Relaxed structures from a DFT study of these cases:
- (cyclopentadienyl)tris(dimethylamido)hafnium adsorbed on a full inhibitor layer of butylamine (bound by BuNH2 → C4H10N* + ½ H2; 6.1 per nm²) on bare Cu(111)
- the reaction HfCp(NMe2)3 → Hf(C5H5)(NMe2)2* + NMe2* (HfCp(NMe2)3 = (cyclopentadienyl)tris(dimethylamido)hafnium) at a full inhibitor layer of butylamine (bound by BuNH2 → C4H10N* + ½ H2; 6.1 per nm²) on bare Cu(111)
- the reaction [C4H10N]* + HfCp(NMe2)3 → NMe2* + [C4H10N]Hf(C5H5)(NMe2)2 (HfCp(NMe2)3 = (cyclopentadienyl)tris(dimethylamido)hafnium) at a full inhibitor layer of butylamine (bound by BuNH2 → C4H10N* + ½ H2; 6.1 per nm²) on bare Cu(111)
- the reaction HfCp(NMe2)3 → C11H22HfN3* + H* (by C-H scission; HfCp(NMe2)3 = (cyclopentadienyl)tris(dimethylamido)hafnium) at a full inhibitor layer of butylamine (bound by BuNH2 → C4H10N* + ½ H2; 6.1 per nm²) on bare Cu(111)
- (cyclopentadienyl)tris(dimethylamido)hafnium adsorbed on a full inhibitor layer of butylamine (bound by BuNH2 → C4H10N* + ½ H2; 6.1 per nm²), less one molecule per cell, on bare Cu(111)
- the reaction HfCp(NMe2)3 → C11H22HfN3* + H* (by C-H scission; HfCp(NMe2)3 = (cyclopentadienyl)tris(dimethylamido)hafnium) at a full inhibitor layer of butylamine (bound by BuNH2 → C4H10N* + ½ H2; 6.1 per nm²), less one molecule per cell, on bare Cu(111)
- the reaction [C4H10N]* + HfCp(NMe2)3 → NMe2* + [C4H10N]Hf(C5H5)(NMe2)2 (HfCp(NMe2)3 = (cyclopentadienyl)tris(dimethylamido)hafnium) at a full inhibitor layer of butylamine (bound by BuNH2 → C4H10N* + ½ H2; 6.1 per nm²), less one molecule per cell, on bare Cu(111)
- the reaction HfCp(NMe2)3 → Hf(C5H5)(NMe2)2* + NMe2* (HfCp(NMe2)3 = (cyclopentadienyl)tris(dimethylamido)hafnium) at a full inhibitor layer of butylamine (bound by BuNH2 → C4H10N* + ½ H2; 6.1 per nm²), less one molecule per cell, on bare Cu(111)

They can include metastable forms and reference structures, such as a clean host or a free molecule. Learned potentials proposed many of the starting structures, and made any amorphous part.

A slab (C30Cu108H76N8), relaxed in r2SCAN+rVV10 with the first 54 atoms held:
222
Lattice="13.0813 0 0 -6.5407 11.3288 0 0 0 35" pbc="T T F"
Cu 2.907 0 6
Cu 7.267 0 6
Cu 11.628 0 6
Cu 0.727 1.259 6
Cu 5.087 1.259 6
Cu 9.448 1.259 6
Cu -1.454 2.518 6
Cu 2.907 2.518 6
Cu 7.267 2.518 6
Cu 0.727 3.776 6
Cu 5.087 3.776 6
Cu 9.448 3.776 6
Cu -1.454 5.035 6
Cu 2.907 5.035 6
Cu 7.267 5.035 6
Cu -3.634 6.294 6
Cu 0.727 6.294 6
Cu 5.087 6.294 6
Cu -1.454 7.553 6
Cu 2.907 7.553 6
Cu 7.267 7.553 6
Cu -3.634 8.811 6
Cu 0.727 8.811 6
Cu 5.087 8.811 6
Cu -5.814 10.07 6
Cu -1.453 10.07 6
Cu 2.907 10.07 6
Cu 1.454 0 8.055
Cu 5.814 0 8.055
Cu 10.174 0 8.055
Cu -0.727 1.259 8.055
Cu 3.634 1.259 8.055
Cu 7.994 1.259 8.055
Cu 1.454 2.518 8.055
Cu 5.814 2.518 8.055
Cu 10.174 2.518 8.055
Cu -0.727 3.776 8.055
Cu 3.634 3.776 8.055
Cu 7.994 3.776 8.055
Cu -2.907 5.035 8.055
Cu 1.454 5.035 8.055
Cu 5.814 5.035 8.055
Cu -0.727 6.294 8.055
Cu 3.634 6.294 8.055
Cu 7.994 6.294 8.055
Cu -2.907 7.553 8.055
Cu 1.454 7.553 8.055
Cu 5.814 7.553 8.055
Cu -5.087 8.811 8.055
Cu -0.727 8.811 8.055
Cu 3.634 8.811 8.055
Cu -2.907 10.07 8.055
Cu 1.454 10.07 8.055
Cu 5.814 10.07 8.055
Cu 4.325 0.024 10.129
Cu 2.154 1.231 10.082
Cu 6.531 1.235 10.076
Cu 10.891 1.239 10.057
Cu 0.007 2.504 10.129
Cu 4.376 2.506 10.108
Cu 8.738 2.514 10.083
Cu 2.14 3.787 10.115
Cu 6.516 3.796 10.113
Cu 10.883 3.79 10.145
Cu -0.014 5.024 10.091
Cu 4.342 5.007 10.073
Cu 8.723 5.009 10.083
Cu -2.136 6.285 10.12
Cu 2.192 6.256 10.093
Cu 6.588 6.277 10.11
Cu 4.374 7.553 10.065
Cu 8.704 7.573 10.121
Cu -2.189 8.793 10.079
Cu 2.162 8.803 10.107
Cu 6.525 8.79 10.082
Cu -4.331 10.06 10.131
Cu 0.019 10.064 10.128
Cu 6.519 11.325 10.062
Cu -0.013 7.592 10.159
Cu 4.339 10.022 10.164
Cu 2.155 11.294 10.167
Cu 2.859 2.503 11.994
Cu 7.28 2.522 11.994
Cu -3.61 6.283 11.997
Cu 0.768 6.334 12.043
Cu 5.113 6.271 11.984
Cu 2.97 7.498 12.023
Cu -1.461 10.083 12.011
Cu 7.242 10.061 11.992
Cu 9.452 1.237 12.108
Cu 11.57 2.439 12.064
Cu 5.05 11.314 12.105
Cu 7.224 0.084 12.244
Cu 0.666 1.234 12.185
Cu 5.05 1.318 12.214
Cu 0.717 3.778 12.22
Cu 5.12 3.803 12.193
Cu -1.436 5.057 12.238
Cu 7.302 5.059 12.227
Cu -1.403 7.583 12.249
Cu 7.313 7.57 12.23
Cu -3.614 8.854 12.229
Cu 2.913 0.052 12.285
Cu 9.473 3.76 12.269
Cu 2.918 5.021 12.255
Cu 5.116 8.793 12.271
Cu 0.761 8.869 12.322
Cu 2.942 10.008 12.271
N 1.622 0.468 13.758
N 6.056 0.759 13.8
N 3.992 4.247 13.769
N -0.398 4.341 13.77
N 8.364 4.438 13.786
N 6.181 8.05 13.799
N -2.534 8.205 13.765
N 2.007 9.208 13.908
H 2.439 7.119 14.01
H 3.617 3.371 14.125
H -5.287 10.9 14.067
H -0.851 3.539 14.201
H 7.893 3.655 14.222
H 5.771 7.203 14.177
H -3.029 7.427 14.187
H -0.913 11.278 14.234
H 1.716 11.229 14.452
C 2.428 8.022 14.642
H 1.966 2.32 14.693
H 6.105 2.651 14.748
H -3.142 5.484 14.736
H -0.141 6.229 14.69
H -0.922 9.169 14.743
H 7.625 1.756 14.821
C 0.17 5.183 14.838
H 1.269 5.179 14.781
H 8.361 6.288 14.828
H -2.467 10.038 14.833
C 1.528 1.343 14.931
C 6.529 1.645 14.876
C 4.516 4.992 14.924
H 5.619 5.005 14.913
C 8.861 5.307 14.866
H 4.192 6.038 14.866
C 6.652 8.854 14.94
C -2.009 9.037 14.862
H 7.748 8.966 14.899
H 6.221 9.866 14.888
C 2.001 10.28 14.898
H 3.433 8.152 15.07
H 0.468 1.545 15.16
H 3.001 10.4 15.345
H 1.731 7.807 15.471
H 1.304 10.045 15.72
H 3.264 0.72 16.025
C 2.178 0.74 16.167
H 2.943 4.358 16.229
C 4.04 4.395 16.239
C -0.246 4.715 16.223
C 8.617 4.676 16.228
H -1.875 7.389 16.214
C -2.296 8.402 16.211
H -4.675 11.02 16.249
H 6.412 0.04 16.28
C 6.18 1.109 16.26
H 4.381 3.352 16.296
H 9.143 3.713 16.264
H 7.547 4.443 16.306
H -1.342 4.69 16.28
H 6.654 7.197 16.295
H 5.181 8.152 16.334
C 6.274 8.227 16.273
H -3.383 8.282 16.31
H 5.099 1.186 16.42
H 0.093 3.679 16.359
H 7.988 1.809 17.178
H -0.059 6.603 17.242
C 0.311 5.577 17.35
H 1.401 5.642 17.25
H -0.671 9.256 17.328
C 6.916 1.79 17.405
H 2.117 2.52 17.377
H 5.61 5.247 17.435
C 9.03 5.529 17.418
H -2.981 5.749 17.357
H 4.127 6.176 17.44
H 8.524 6.5 17.365
H -5.193 9.052 17.428
C -1.763 9.186 17.401
H -2.138 10.213 17.354
C 1.815 1.469 17.454
H 6.602 2.837 17.477
C 4.517 5.152 17.47
C 6.795 8.987 17.485
H 6.428 10.02 17.453
H 0.723 1.475 17.562
H 3.538 0.847 18.608
H 7.046 0.06 18.703
C 2.449 0.844 18.688
C 6.696 1.095 18.742
C -0.047 5.037 18.728
C -2.149 8.562 18.736
H 4.497 3.458 18.823
H 9.228 3.898 18.834
C 4.104 4.477 18.771
C 8.721 4.863 18.752
H -1.755 7.546 18.826
C 6.391 8.336 18.802
H -3.236 8.501 18.839
H -4.407 11.132 18.806
H 0.35 4.028 18.864
H 3.015 4.413 18.852
H 7.649 4.68 18.862
H -1.132 4.981 18.858
H 6.759 7.308 18.859
H 5.304 8.301 18.901
H 5.638 1.072 19.01
H 7.231 1.601 19.548
H 0.353 5.666 19.526
H 2.181 1.383 19.599
H 4.472 5.023 19.642
H 9.041 5.483 19.593
H -1.767 9.145 19.577
H 6.789 8.881 19.66

A molecule (C13H27HfN3), relaxed in r2SCAN+rVV10:
44
C13H27HfN3
C 0.546 1.232 4.313
C 0.132 0.634 2.976
C -1.374 0.454 2.852
C -1.816 -0.14 1.515
N -1.51 0.699 0.364
H 0.093 2.216 4.459
H 0.227 0.598 5.145
H 1.629 1.351 4.383
H 0.487 1.266 2.157
H 0.618 -0.339 2.836
H -1.871 1.423 2.99
H -1.732 -0.194 3.662
H -1.32 -1.11 1.378
H -2.893 -0.357 1.559
H -2.009 1.577 0.425
Hf -0.111 0.205 -1.028
C -0.618 2.028 -2.698
C -0.188 2.717 -1.542
C 1.172 2.406 -1.323
C 1.586 1.518 -2.344
C 0.48 1.284 -3.196
H -1.613 2.044 -3.116
H -0.795 3.361 -0.924
H 1.78 2.775 -0.511
H 2.57 1.085 -2.45
H 0.469 0.645 -4.066
C 1.28 -2.148 0.36
N 1.422 -0.764 -0.059
C 2.694 -0.252 0.402
H 0.339 -2.569 0.005
H 2.102 -2.769 -0.029
H 1.303 -2.241 1.458
H 3.534 -0.849 0.013
H 2.846 0.781 0.092
H 2.765 -0.282 1.501
C -0.255 -2.204 -2.821
N -1.028 -1.382 -1.913
C -2.422 -1.766 -1.905
H -0.607 -2.12 -3.861
H 0.802 -1.92 -2.801
H -0.309 -3.268 -2.545
H -2.98 -1.145 -1.205
H -2.543 -2.819 -1.607
H -2.882 -1.662 -2.9
